Relaxed surfaces of Ag6AuSn (Pmm2)

Miller indices refer to the conventional cell with roughly a = 4.8 Å, b = 5.9 Å, c = 5.1 Å. A slab's termination, or an adsorbate's site, needn't be the most stable one. Unless it was free, the lattice is the bulk crystal's, which may come from another functional.

A (100) slab (12 Ag, 2 Au and 2 Sn atoms), relaxed in r2SCAN+rVV10 with the first 8 atoms held:
16
Lattice="5.0588 0 0 0 5.8308 0 0 0 21.5833" pbc="T T F"
Sn 3.346 0 5.813
Ag 0.833 1.467 5.988
Ag 3.366 2.915 5.984
Ag 0.833 4.364 5.988
Ag 0.003 0 8.344
Ag 2.512 1.481 8.344
Au 0.005 2.915 8.344
Ag 2.512 4.35 8.344
Ag 0.84 1.469 10.723
Ag 3.356 2.915 10.71
Ag 0.84 4.362 10.723
Sn 3.349 0 10.777
Ag 2.504 1.484 13.139
Au 5.042 2.915 13.085
Ag 2.504 4.347 13.139
Ag 5.052 0 13.157

A (100) slab with H added as an adsorbate (12 Ag, 2 Au, 1 H and 2 Sn atoms), relaxed in r2SCAN+rVV10 with the first 8 atoms held:
17
Lattice="5.0588 0 0 0 5.8308 0 0 0 21.5833" pbc="T T F"
Sn 3.346 0 5.813
Ag 0.833 1.467 5.988
Ag 3.366 2.915 5.984
Ag 0.833 4.364 5.988
Ag 0.003 0 8.344
Ag 2.512 1.481 8.344
Au 0.005 2.915 8.344
Ag 2.512 4.35 8.344
Ag 0.841 1.506 10.665
Ag 3.379 2.941 10.748
Sn 3.34 0.069 10.809
Ag 0.826 4.38 10.752
Au 0.015 2.911 13.143
Ag 2.565 4.357 13.118
Ag 2.522 1.465 13.204
Ag 0.029 5.814 13.193
H 0.802 1.731 14.189

A (100) slab with H added as an adsorbate (12 Ag, 2 Au, 1 H and 2 Sn atoms), relaxed in r2SCAN+rVV10 with the first 8 atoms held:
17
Lattice="5.0588 0 0 0 5.8308 0 0 0 21.5833" pbc="T T F"
Sn 3.346 0 5.813
Ag 0.833 1.467 5.988
Ag 3.366 2.915 5.984
Ag 0.833 4.364 5.988
Ag 0.003 0 8.344
Ag 2.512 1.481 8.344
Au 0.005 2.915 8.344
Ag 2.512 4.35 8.344
Ag 0.844 1.474 10.705
Ag 0.844 4.357 10.705
Sn 3.381 0 10.796
Ag 3.31 2.915 10.763
Au 4.982 2.915 13.066
Ag 5.035 0 13.169
Ag 2.474 1.489 13.224
Ag 2.474 4.342 13.224
H 1.626 0 14.115

A (100) slab with H added as an adsorbate (12 Ag, 2 Au, 1 H and 2 Sn atoms), relaxed in r2SCAN+rVV10 with the first 8 atoms held:
17
Lattice="5.0588 0 0 0 5.8308 0 0 0 21.5833" pbc="T T F"
Ag 5.05 0 5.93
Ag 2.509 1.478 5.947
Ag 2.509 4.353 5.947
Au 5.046 2.915 5.982
Sn 3.349 0 8.344
Ag 0.834 1.479 8.344
Ag 3.37 2.915 8.344
Ag 0.834 4.351 8.344
Ag 0 0 10.718
Au 5.058 2.915 10.709
Ag 2.523 1.465 10.756
Ag 2.523 4.366 10.756
Ag 0.799 1.453 13.064
Ag 3.335 2.915 13.083
Ag 0.799 4.378 13.064
Sn 3.319 0 13.612
H 3.195 0 15.359
